Relaxed surfaces of Ba2Ge2BN (P21/m)

Miller indices refer to the conventional cell with roughly a = 4.3 Å, b = 5.0 Å, c = 54.8 Å, beta = 90.8°. A slab's termination, or an adsorbate's site, needn't be the most stable one. Unless it was free, the lattice is the bulk crystal's, which may come from another functional.

A (001) slab (8 B, 16 Ba, 16 Ge and 8 N atoms), relaxed in r2SCAN+rVV10 with the first 28 atoms held:
48
Lattice="4.3181 0 0 0 5.012 0 0 0 67.4198" pbc="T T F"
Ba 0.054 3.759 13.919
Ge 2.214 1.253 14.808
Ge 0.055 1.253 16.336
Ba 2.214 3.759 17.217
Ba 0.055 1.253 19.905
Ge 2.214 3.759 20.79
Ge 0.055 3.759 22.319
Ba 2.214 1.253 23.202
Ba 0.055 3.759 25.891
Ge 2.214 1.253 26.774
Ge 0.055 1.253 28.304
Ba 2.214 3.759 29.188
Ba 0.055 1.253 31.876
Ge 2.215 3.759 32.76
Ge 0.056 3.759 34.29
Ba 2.215 1.253 35.173
Ba 0.056 3.759 37.862
Ge 2.215 1.253 38.745
Ge 0.056 1.253 40.274
Ba 2.215 3.759 41.159
Ba 0.056 1.253 43.847
Ge 2.215 3.759 44.728
Ge 0.056 3.759 46.256
Ba 2.215 1.253 47.145
Ba 0.059 3.759 49.833
Ge 2.219 1.253 50.729
Ge 0.057 1.253 52.269
Ba 2.21 3.759 53.164
Ba 0.045 1.253 7.924
Ge 2.203 3.759 8.811
Ge 0.044 3.759 10.336
Ba 2.203 1.253 11.23
N 3.588 3.759 56.247
B 4.306 0.005 56.26
B 2.149 1.253 56.281
N 3.588 1.253 56.305
N 1.431 2.507 56.273
B 4.306 2.501 56.26
B 2.147 3.759 56.307
N 1.431 5.011 56.273
B 1.472 0 59.549
B 3.632 1.253 59.547
B 1.472 2.506 59.549
N 2.191 3.759 59.547
B 3.632 3.759 59.549
N 0.031 0 59.55
N 2.19 1.253 59.551
N 0.031 2.506 59.55

A (001) slab (8 B, 16 Ba, 16 Ge and 8 N atoms), relaxed in r2SCAN+rVV10 with the first 28 atoms held:
48
Lattice="4.3181 0 0 0 5.012 0 0 0 67.3133" pbc="T T F"
Ge 0.051 3.759 13.459
Ba 2.21 1.253 14.355
Ba 0.054 3.759 17.043
Ge 2.214 1.253 17.933
Ge 0.055 1.253 19.461
Ba 2.214 3.759 20.341
Ba 0.055 1.253 23.03
Ge 2.214 3.759 23.915
Ge 0.055 3.759 25.443
Ba 2.214 1.253 26.327
Ba 0.055 3.759 29.016
Ge 2.214 1.253 29.899
Ge 0.055 1.253 31.429
Ba 2.214 3.759 32.312
Ba 0.055 1.253 35.001
Ge 2.215 3.759 35.885
Ge 0.056 3.759 37.414
Ba 2.215 1.253 38.298
Ba 0.056 3.759 40.987
Ge 2.215 1.253 41.87
Ge 0.056 1.253 43.399
Ba 2.215 3.759 44.283
Ba 0.056 1.253 46.972
Ge 2.215 3.759 47.853
Ge 0.056 3.759 49.381
Ba 2.215 1.253 50.27
Ba 0.059 3.759 52.958
Ge 2.219 1.253 53.854
N 0.866 0.001 7.91
B 0.15 1.253 7.882
N 3.027 1.253 7.938
N 0.866 2.505 7.91
B 2.308 2.511 7.928
B 0.147 3.759 7.904
N 3.027 3.759 7.878
B 2.308 5.007 7.928
Ba 0.061 1.253 11.052
Ge 2.214 3.759 11.917
Ge 0.056 1.253 55.396
Ba 2.208 3.759 56.261
B 4.279 0.005 59.386
B 2.123 1.253 59.41
N 3.561 1.253 59.436
N 1.404 2.507 59.403
B 4.279 2.501 59.386
B 2.12 3.759 59.431
N 3.561 3.759 59.375
N 1.404 5.011 59.403

A (11-1) slab (32 B, 64 Ba, 64 Ge and 32 N atoms), relaxed in r2SCAN+rVV10 with the first 74 atoms held:
192
Lattice="6.6156 0 0 -2.3728 54.7501 0 0 0 28.4915" pbc="T T F"
Ba -0.452 11.029 11.814
Ba 2.858 8.345 11.946
Ba 1.446 41.003 11.943
Ge 4.753 41.882 11.899
N 4.71 1.927 12.038
Ge 6.166 7.45 11.991
Ge 1.446 37.434 12.123
Ba 4.753 38.318 12.078
B 2.427 53.416 12.092
B 6.129 1.932 12.312
N 3.849 53.417 12.369
Ba 1.446 29.047 12.545
Ge 4.754 29.929 12.5
Ge 1.446 25.479 12.724
Ba 4.754 26.361 12.68
N 2.351 1.991 12.855
B 0.071 53.476 12.912
B 3.773 1.992 13.132
Ba 1.446 17.091 13.146
Ge 4.754 17.974 13.102
Ge 0.034 47.958 13.233
N 1.49 53.481 13.186
Ge 1.447 13.526 13.326
Ba 4.754 14.406 13.281
Ba 3.342 47.064 13.278
Ba 0.036 44.379 13.411
Ge 3.344 43.491 13.455
N -0.006 2.009 13.672
Ge 4.755 5.995 13.705
B -2.283 53.499 13.732
Ba 1.443 5.101 13.754
Ge 0.036 35.989 13.833
B 1.41 1.982 13.949
Ba 3.344 35.107 13.877
Ba 0.037 32.422 14.013
N -0.868 53.561 14
Ge 3.344 31.539 14.057
Ge 0.037 24.034 14.435
N 4.25 2.012 14.492
Ba 3.345 23.151 14.479
B 1.971 53.591 14.542
Ba 0.037 20.466 14.614
Ge 3.345 19.584 14.658
Ba 1.938 50.472 14.738
B 5.664 2.074 14.76
Ge -1.373 49.578 14.787
N 3.387 53.563 14.819
Ge 0.037 12.082 15.036
Ba 3.345 11.194 15.081
Ba 0.039 8.509 15.214
Ba -1.373 41.167 15.21
Ge 1.935 42.047 15.166
N 1.892 2.092 15.305
Ge 3.347 7.614 15.259
Ba 1.935 38.482 15.345
Ge -1.373 37.598 15.39
B -0.392 53.581 15.359
B 3.31 2.097 15.58
N 1.03 53.582 15.636
Ba 5.243 29.211 15.812
Ge 1.935 30.094 15.767
Ba 1.935 26.526 15.947
Ge 5.243 25.644 15.991
N 6.149 2.155 16.122
B 3.868 53.641 16.179
B 0.955 2.157 16.4
Ba 5.244 17.255 16.413
Ge 1.936 18.139 16.369
Ba 1.936 14.57 16.549
Ba 0.524 47.228 16.545
Ge 3.831 48.123 16.5
N -1.329 53.646 16.454
Ge 5.244 13.691 16.593
Ba 3.833 44.543 16.678
Ba 2.837 49.688 7.555
Ba 2.386 22.876 7.839
N 3.329 2.578 7.969
Ba 5.697 20.162 7.974
Ge -0.963 23.631 8.172
Ge -0.571 50.247 8.297
Ba 2.363 10.963 8.388
Ge 2.351 19.437 8.393
B 4.447 2.169 8.468
Ba 5.656 8.217 8.522
Ba 4.251 40.848 8.546
B 0.977 51.721 8.636
N 0.898 2.153 8.719
Ge 5.638 11.737 8.716
Ba 0.96 38.131 8.679
N 2.369 51.817 8.714
Ge 0.889 41.622 8.846
B 2.259 2.224 8.938
Ge 2.265 7.541 8.952
Ba 4.329 28.94 9.111
Ge 4.229 37.364 9.058
B -1.247 52.157 9.136
Ba 0.958 26.234 9.309
N 0.081 52.692 9.257
Ge 0.938 29.718 9.439
Ge 4.286 25.299 9.485
N 5.195 1.906 9.605
Ba 4.266 16.962 9.742
Ba -0.481 47.07 9.689
B 2.883 52.629 9.745
B 0.056 1.974 9.789
Ba 0.951 14.288 9.882
Ge 0.975 17.902 9.86
Ba 2.824 44.229 10.02
N -2.281 52.752 9.998
Ba 4.082 4.805 10.084
Ge 4.257 13.361 10.072
Ge -0.472 43.276 10.189
Ge 2.793 47.617 10.176
N 2.816 2.026 10.39
Ge 0.949 6.015 10.43
Ba -0.456 34.932 10.462
B 0.563 53.204 10.492
Ba 2.854 32.272 10.616
Ge 2.842 35.873 10.572
B 4.215 1.865 10.682
N 1.981 53.249 10.748
Ge -0.465 31.346 10.801
N 0.454 1.92 11.227
Ge 2.86 23.921 11.159
Ba -0.411 22.914 11.27
B -1.82 53.305 11.262
Ge -0.464 19.404 11.396
Ba 2.892 20.423 11.411
B 1.867 1.97 11.471
Ge 1.404 49.285 11.494
Ba -1.943 50.285 11.529
N -0.406 53.405 11.56
Ge 2.827 11.962 11.734
Ge 0.555 43.611 16.757
N 3.787 2.168 16.931
Ba 5.325 5.288 16.962
Ge 1.978 6.287 16.997
B 1.515 53.603 17.021
Ba 0.49 35.15 17.08
Ge 3.845 36.169 17.096
B 5.202 2.268 17.23
Ba 3.792 32.659 17.222
Ge 0.522 31.652 17.333
N 2.928 53.653 17.265
N 1.4 2.324 17.744
Ge 3.846 24.227 17.69
B -0.834 53.708 17.809
Ge 0.539 19.7 17.92
Ba 0.528 23.301 17.875
B 2.818 2.369 18
Ba 3.837 20.641 18.029
Ge 2.432 49.558 18.061
N 0.566 53.547 18.102
Ge 0.588 7.956 18.316
Ge 3.853 12.297 18.303
Ge -0.875 42.212 18.419
Ba -0.7 50.768 18.407
N 5.662 2.82 18.494
Ba 0.557 11.343 18.471
Ge 2.406 37.671 18.632
Ba 2.43 41.285 18.61
B 0.498 2.943 18.746
Ba -0.884 38.611 18.75
B 3.326 53.599 18.703
Ba 3.863 8.503 18.803
N -1.813 53.667 18.887
Ge -0.905 30.273 19.007
Ge 2.443 25.855 19.052
N 3.301 2.881 19.235
Ba 2.423 29.339 19.182
B 4.629 3.416 19.355
Ge 5.768 18.209 19.434
Ba -0.947 26.633 19.38
Ge 1.116 48.032 19.539
Ge 2.492 13.951 19.645
B 1.122 53.348 19.554
N 1.012 3.756 19.778
Ba 2.421 17.442 19.812
Ge 4.359 43.836 19.775
N 2.484 53.42 19.772
B 2.404 3.852 19.855
Ba 5.746 14.725 19.946
Ba 4.341 47.356 19.97
B -1.066 53.404 20.023
Ge 1.031 36.136 20.099
Ba 1.018 44.61 20.104
Ge 3.952 5.326 20.195
Ge 4.345 31.942 20.319
Ba 4.3 35.411 20.517
N 0.052 52.995 20.522
Ba 0.996 32.697 20.653
Ba 0.544 5.885 20.937

A (111) slab (32 B, 64 Ba, 64 Ge and 32 N atoms), relaxed in r2SCAN+rVV10 with the first 72 atoms held:
192
Lattice="6.6156 0 0 3.2642 54.8119 0 0 0 28.6683" pbc="T T F"
Ba 4.264 40.237 11.992
B 3.354 52.657 11.994
Ge 6.164 18.647 12.134
Ge 7.572 41.116 12.052
Ba 2.856 19.528 12.195
N 6.61 1.09 12.324
N 4.769 52.687 12.267
Ba 6.163 22.211 12.381
Ge 2.856 23.092 12.442
B 1.41 1.03 12.595
Ge 4.264 48.638 12.574
Ba 7.575 49.532 12.632
Ba 1.443 4.149 12.773
Ge 4.755 5.043 12.831
B 7.608 52.652 12.809
Ge 6.163 30.589 12.962
Ba 2.855 31.47 13.023
N 4.25 0.994 13.138
N 9.024 52.592 13.081
Ba 6.163 34.153 13.209
Ge 2.855 35.034 13.271
B 5.664 1.024 13.411
Ge 1.447 12.565 13.352
Ba 4.754 13.444 13.413
Ba 1.446 16.126 13.599
B 5.245 52.544 13.619
Ge 4.754 17.009 13.66
Ge 6.163 42.527 13.79
Ba 2.855 43.414 13.851
N 6.667 52.513 13.895
N 1.892 0.977 13.954
Ba 6.161 46.096 14.039
Ge 2.853 46.99 14.102
B 3.31 0.949 14.228
Ge 8.062 24.505 14.18
Ba 4.754 25.386 14.241
Ba 8.062 28.069 14.427
B 9.505 52.506 14.441
Ge 4.754 28.95 14.488
Ge 3.347 6.466 14.567
Ba 6.655 7.359 14.629
N 4.308 52.478 14.714
N 6.149 0.943 14.773
Ba 3.345 10.041 14.817
Ge 6.653 10.928 14.878
B 0.955 0.911 15.049
Ge 8.061 36.446 15.008
Ba 4.753 37.329 15.069
Ba 8.061 40.011 15.255
Ge 4.753 40.89 15.316
B 7.151 52.431 15.258
Ge 3.345 18.421 15.398
Ba 6.653 19.302 15.459
N 8.566 52.461 15.531
N 3.792 0.864 15.587
Ba 3.345 21.985 15.645
Ge 6.653 22.866 15.706
Ge 8.061 48.412 15.838
B 5.207 0.803 15.859
Ba 4.757 49.306 15.895
Ba 5.24 3.923 16.037
Ge 1.936 4.817 16.094
B 4.79 52.425 16.073
Ge 3.344 30.363 16.226
Ba 6.652 31.244 16.287
N 6.206 52.365 16.345
N 1.431 0.768 16.401
Ba 3.344 33.927 16.473
Ge 6.652 34.808 16.534
Ge 5.244 12.339 16.616
B 2.846 0.798 16.674
Ba 1.936 13.218 16.677
Ba 7.151 28.897 7.78
Ba 5.547 8.025 7.99
Ba 4.004 48.26 7.975
Ba 2.334 10.735 8.145
Ge 3.771 29.645 8.161
N 5.186 2.13 8.314
Ge 2.135 7.405 8.436
Ba 3.794 37.855 8.446
Ge 5.629 11.407 8.591
Ba 7.109 40.549 8.597
Ba 5.705 19.786 8.796
Ge 7.063 37.1 8.775
B 6.343 1.926 8.866
Ge 6.888 48.648 8.909
Ba 3.882 4.493 9.007
Ba 2.405 22.51 8.982
Ge 3.766 41.309 8.984
N 2.834 1.96 9.147
Ge 2.348 18.996 9.076
N 3.277 50.301 9.11
B 8.516 50.12 9.152
B 4.195 1.681 9.326
Ge 5.695 23.274 9.365
B 6.261 50.681 9.483
N 7.608 51.188 9.516
Ge 0.839 5.628 9.651
Ge 2.345 30.923 9.766
Ba 5.673 31.874 9.764
Ba 2.365 34.475 9.787
N 0.493 1.539 9.937
B 3.803 51.359 9.903
B 1.946 1.583 10.148
Ge 4.261 12.835 10.141
Ba 0.952 13.763 10.07
Ge 5.686 35.403 10.051
N 5.245 51.519 10.098
Ba 4.271 16.399 10.166
Ge 7.572 17.316 10.392
Ba 5.669 43.653 10.48
B 8.103 52.12 10.474
Ge 8.974 42.745 10.556
N 4.72 1.251 10.68
N 9.521 52.262 10.678
Ba 8.923 46.319 10.832
Ge 4.287 24.675 10.948
Ba 7.606 25.59 10.936
Ge 5.62 47.201 10.852
B 6.122 1.254 10.975
Ba 4.245 28.206 11.061
Ge 7.528 29.217 11.165
B 5.707 52.321 11.214
Ge 6.054 6.776 11.389
N 2.357 1.236 11.529
Ba 2.879 7.775 11.506
N 7.126 52.559 11.462
Ba 6.213 10.23 11.554
Ge 2.848 11.236 11.602
B 3.781 1.15 11.768
Ge 4.238 36.689 11.762
Ba 7.587 37.67 11.905
Ba 5.228 15.785 16.763
Ge 1.962 16.766 16.907
B 9.035 52.305 16.901
Ge 3.352 42.219 17.066
Ba 6.602 43.225 17.114
N 3.843 52.219 17.139
N 5.689 0.896 17.206
Ba 3.321 45.68 17.162
Ge 6.762 46.679 17.279
B 0.493 1.134 17.454
Ge 5.287 24.238 17.504
Ba 1.955 25.249 17.607
Ba 5.209 27.865 17.733
Ge 1.913 28.78 17.72
B 6.693 52.201 17.693
Ge 0.58 6.255 17.817
Ba 3.892 7.136 17.837
N 3.294 1.193 17.99
N 8.096 52.204 17.988
Ge 3.841 10.71 18.112
B 4.712 1.335 18.195
Ba 7.147 9.802 18.189
Ge 5.243 36.139 18.276
Ba 8.545 37.056 18.502
Ge 8.555 40.62 18.528
B 4.253 51.872 18.521
N 0.954 1.936 18.57
Ge 7.129 18.052 18.618
Ba 5.248 39.692 18.599
N 5.707 51.916 18.731
B 2.397 2.096 18.765
Ba 3.835 18.98 18.881
Ba 7.142 21.581 18.904
Ge 3.855 22.532 18.902
Ge 5.361 47.827 19.017
N 5.208 2.267 19.152
B 6.554 2.774 19.185
Ge 7.121 30.181 19.304
B 8.621 51.774 19.343
B 4.299 3.335 19.517
N 3.366 51.495 19.521
N 2.923 3.154 19.558
Ge 3.852 34.459 19.592
Ge 2.434 12.146 19.684
Ba 3.795 30.945 19.687
Ba 8.933 48.962 19.661
Ge 5.928 4.807 19.76
B 6.473 51.529 19.802
Ge 5.752 16.355 19.894
Ba 7.111 33.669 19.872
Ba 5.707 12.906 20.071
Ge 7.187 42.048 20.077
Ba 2.406 15.6 20.222
Ge 4.065 46.05 20.232
N 7.63 51.325 20.354
Ge 2.429 23.81 20.507
Ba 3.866 42.72 20.523
Ba 2.196 5.195 20.693
Ba 7.269 45.43 20.678
Ba 5.665 24.558 20.888

A (103) slab (24 B, 48 Ba, 48 Ge and 24 N atoms), relaxed in r2SCAN+rVV10 with the first 56 atoms held:
144
Lattice="5.012 0 0 0 56.3557 0 0 0 28.4174" pbc="T T F"
N 1.253 56.021 11.883
N 3.759 55.962 11.868
Ge 3.759 29.995 11.976
Ge 3.759 3.692 12.09
Ge 1.253 48.484 12.138
Ge 1.253 22.181 12.252
N 3.759 52.51 12.345
Ge 3.759 40.646 12.407
N 1.253 52.57 12.359
Ba 1.253 6.055 12.677
Ba 1.253 14.993 12.684
Ba 3.759 24.522 12.836
Ba 3.759 33.461 12.841
Ba 1.253 42.991 12.993
B 0.005 52.349 13.045
B 2.501 52.349 13.045
Ge 3.759 17.335 13.268
B 1.253 55.611 13.267
B 3.759 55.642 13.272
Ge 1.253 35.802 13.424
Ge 1.253 9.525 13.545
Ge 3.759 27.988 13.701
Ge 1.253 46.468 13.863
Ba 1.253 2.299 13.974
N 0.001 55.477 13.971
N 2.505 55.477 13.971
Ba 3.759 11.862 14.128
Ba 3.759 20.801 14.133
Ba 1.253 30.33 14.285
Ba 1.253 39.269 14.289
Ba 3.759 48.832 14.444
N 2.507 52.009 14.447
N 5.011 52.009 14.447
Ge 3.759 4.663 14.554
Ge 1.253 23.143 14.717
Ge 3.759 41.606 14.872
Ge 3.759 15.329 14.993
Ge 1.253 33.796 15.149
B 1.253 51.844 15.145
B 3.759 51.876 15.151
Ba 3.759 8.14 15.425
B 2.511 55.138 15.373
B 5.007 55.138 15.373
Ba 1.253 17.67 15.577
Ba 1.253 26.609 15.582
Ba 3.759 36.138 15.733
Ba 3.759 45.076 15.741
Ge 1.253 10.485 16.01
N 3.759 54.917 16.058
N 1.253 54.976 16.073
Ge 3.759 28.95 16.166
Ge 3.759 2.647 16.28
Ge 1.253 47.439 16.328
Ge 1.253 21.136 16.442
N 1.253 51.525 16.549
N 3.759 51.465 16.535
Ge 3.759 4.975 8.133
Ba 1.253 7.208 8.21
Ba 1.253 16.607 8.344
Ge 1.253 23.801 8.319
Ba 3.759 25.965 8.278
Ba 1.253 44.422 8.416
Ba 3.759 35.076 8.495
Ge 3.759 42.256 8.48
N 1.253 54.384 8.67
N 3.759 54.391 8.676
B 0 53.779 9.082
B 2.506 53.779 9.082
B 1.253 55.719 9.229
B 3.759 55.735 9.224
Ge 3.759 18.407 9.281
Ge 1.253 36.872 9.434
Ge 1.253 10.501 9.49
Ba 3.759 21.818 9.523
Ge 3.759 29.056 9.638
Ba 1.253 3.19 9.651
Ba 3.759 12.706 9.667
Ba 1.253 40.275 9.678
N 0.003 56.291 9.715
N 2.503 56.291 9.715
Ba 1.253 31.235 9.84
Ge 1.253 47.433 9.828
Ba 3.759 49.516 9.999
N 0 52.858 10.204
N 2.506 52.858 10.204
Ge 3.759 5.698 10.459
Ge 1.253 24.248 10.688
Ge 3.759 16.371 10.802
Ge 3.759 42.694 10.85
B 1.253 52.721 10.928
B 3.759 52.735 10.927
Ge 1.253 34.838 10.958
Ba 3.759 9.094 11.2
B 2.511 56.199 11.177
B 5.007 56.199 11.177
Ba 1.253 27.606 11.339
Ba 1.253 18.841 11.432
Ba 3.759 46.022 11.52
Ba 3.759 37.303 11.586
Ge 1.253 11.497 11.818
Ge 3.759 39.634 16.599
Ba 1.253 13.828 16.832
Ba 1.253 5.109 16.897
Ba 3.759 32.29 16.986
Ba 3.759 23.525 17.078
Ba 1.253 42.037 17.217
B 0.005 51.288 17.24
B 2.501 51.288 17.24
Ge 3.759 16.293 17.459
B 1.253 54.751 17.49
B 3.759 54.766 17.49
Ge 1.253 8.437 17.567
Ge 1.253 34.76 17.615
Ge 3.759 26.883 17.729
Ge 1.253 45.433 17.959
N 0 54.629 18.213
N 2.506 54.629 18.213
Ba 1.253 1.615 18.418
Ge 3.759 3.698 18.589
Ba 3.759 19.896 18.578
Ba 3.759 10.856 18.739
N 2.509 51.195 18.702
N 5.009 51.195 18.702
Ge 1.253 22.075 18.779
Ba 1.253 38.425 18.751
Ba 3.759 47.941 18.766
Ba 1.253 29.313 18.894
Ge 3.759 40.631 18.927
Ge 3.759 14.259 18.983
Ge 1.253 32.724 19.136
B 1.253 51.752 19.194
B 3.759 51.767 19.188
B 0 53.708 19.335
B 2.506 53.708 19.335
N 1.253 53.095 19.742
N 3.759 53.102 19.748
Ge 1.253 8.875 19.937
Ba 1.253 16.055 19.922
Ba 3.759 6.709 20.001
Ba 1.253 25.166 20.139
Ge 3.759 27.33 20.099
Ba 3.759 34.524 20.074
Ba 3.759 43.923 20.207
Ge 1.253 46.156 20.284

A (014) slab (24 B, 48 Ba, 48 Ge and 24 N atoms), relaxed in r2SCAN+rVV10 with the first 58 atoms held:
144
Lattice="4.3181 0 0 0.6828 58.2401 0 0 0 29.9516" pbc="T T F"
B 0.793 2.395 12.138
N 3.669 2.335 12.16
B 1.367 5.846 12.202
N 2.81 5.839 12.21
Ba 3.576 9.165 12.325
Ba 1.421 38.222 12.348
Ba 3.581 15.679 12.606
Ba 1.42 44.705 12.64
Ba 3.581 22.162 12.898
Ba 1.42 51.188 12.932
Ba 3.58 28.645 13.19
Ba 1.425 57.701 13.213
N 1.509 2.787 13.328
B 2.951 2.78 13.336
B 3.525 6.232 13.4
N 0.649 6.291 13.378
Ba 3.58 35.127 13.483
Ge 3.584 12.314 13.839
Ba 3.579 41.609 13.775
Ge 3.581 18.811 14.126
Ba 3.579 48.092 14.068
Ge 1.422 10.869 14.369
Ge 3.581 25.291 14.42
Ba 3.576 54.574 14.36
B 0.791 3.227 14.502
N 3.669 3.255 14.491
B 1.367 6.712 14.564
N 2.81 6.701 14.562
Ge 1.422 17.376 14.652
Ge 3.58 31.773 14.712
Ge 1.422 23.855 14.946
Ge 3.58 38.255 15.005
Ge 1.421 30.337 15.239
Ge 3.579 44.737 15.298
Ge 1.421 36.819 15.531
Ge 3.579 51.216 15.591
B 2.951 3.639 15.68
N 1.509 3.651 15.682
B 3.527 7.124 15.742
N 0.649 7.096 15.752
Ge 1.42 43.301 15.824
Ba 1.425 14.018 15.884
Ge 3.579 57.723 15.874
Ge 1.42 49.781 16.117
Ba 1.422 20.5 16.176
Ge 1.417 56.278 16.404
Ba 1.421 26.983 16.469
B 0.793 4.12 16.843
Ba 1.421 33.465 16.761
N 3.669 4.06 16.865
B 1.367 7.572 16.907
N 2.81 7.564 16.916
Ba 3.576 10.89 17.03
Ba 1.421 39.947 17.054
Ba 3.581 17.404 17.311
Ba 1.42 46.43 17.346
Ba 3.581 23.887 17.603
Ba 1.42 52.913 17.638
Ba 3.581 14.24 7.96
Ba 3.581 20.674 8.189
Ba 1.443 49.375 8.196
Ba 1.494 55.797 8.411
Ba 3.58 27.11 8.492
N 0.697 4.389 8.656
Ba 3.58 33.582 8.793
B 3.775 4.548 8.992
Ba 3.58 39.997 9.107
Ge 3.58 11.054 9.445
Ge 3.581 17.268 9.363
Ba 3.586 46.104 9.376
Ge 3.581 23.629 9.673
B 1.358 4.881 9.82
Ge 1.421 9.679 9.797
Ba 3.701 52.61 9.778
N 2.152 57.791 9.774
N 2.805 4.915 9.892
Ge 1.422 15.826 9.889
Ge 3.58 30.08 9.955
Ge 1.422 22.17 10.226
Ge 3.58 36.553 10.248
B 3.491 57.634 10.166
B 0.768 0.637 10.312
N 3.646 0.6 10.398
Ge 1.421 28.62 10.516
Ge 3.579 42.932 10.564
Ge 1.421 35.094 10.815
Ge 3.588 49.378 10.769
N 0.659 5.363 11.04
B 2.931 1.585 11.147
N 1.491 1.673 11.111
B 3.54 5.381 11.06
Ge 1.42 41.502 11.158
Ge 3.757 55.783 11.167
Ba 1.422 12.649 11.335
Ge 1.429 47.916 11.315
Ba 1.422 18.846 11.459
Ge 1.569 54.411 11.558
Ba 1.422 25.275 11.734
Ba 1.421 31.739 12.022
Ba 0.724 1.257 17.702
Ba 3.58 30.373 17.929
N 1.508 4.519 18.02
B 2.952 4.507 18.055
N 0.655 8.05 18.058
B 3.533 8.043 18.076
Ba 3.58 36.84 18.219
Ba 3.579 43.277 18.496
Ba 3.579 49.524 18.678
Ge 3.39 14.3 18.816
Ge 3.587 20.623 18.783
B 1.386 8.838 19.052
N 2.828 8.773 19.083
Ge 1.213 12.906 19.089
Ge 3.581 27.019 19.135
B 0.781 4.997 19.168
N 3.663 5.034 19.189
Ge 1.434 19.207 19.388
Ge 3.58 33.494 19.434
Ba 3.587 56.074 19.439
Ge 1.422 25.562 19.704
Ge 3.58 39.949 19.726
N 0.67 9.832 19.79
B 3.549 9.795 19.894
Ge 1.421 32.033 19.997
B 1.502 11.04 20.06
Ge 3.579 46.315 20.05
Ge 2.882 1.177 20.178
Ge 3.579 52.504 20.199
N 1.517 5.487 20.327
Ge 1.421 38.49 20.282
B 2.964 5.529 20.4
N 2.844 10.871 20.44
Ge 1.42 44.869 20.594
Ge 1.42 51.136 20.596
Ba 1.262 16.159 20.663
Ba 1.426 22.136 20.847
Ge 1.427 58.135 20.762
B 0.547 5.872 21.219
Ba 1.422 28.532 21.156
Ba 1.421 35.004 21.457
N 3.626 6.053 21.552
Ba 1.421 41.45 21.757
Ba 3.499 12.78 21.904
Ba 1.42 47.867 22.019
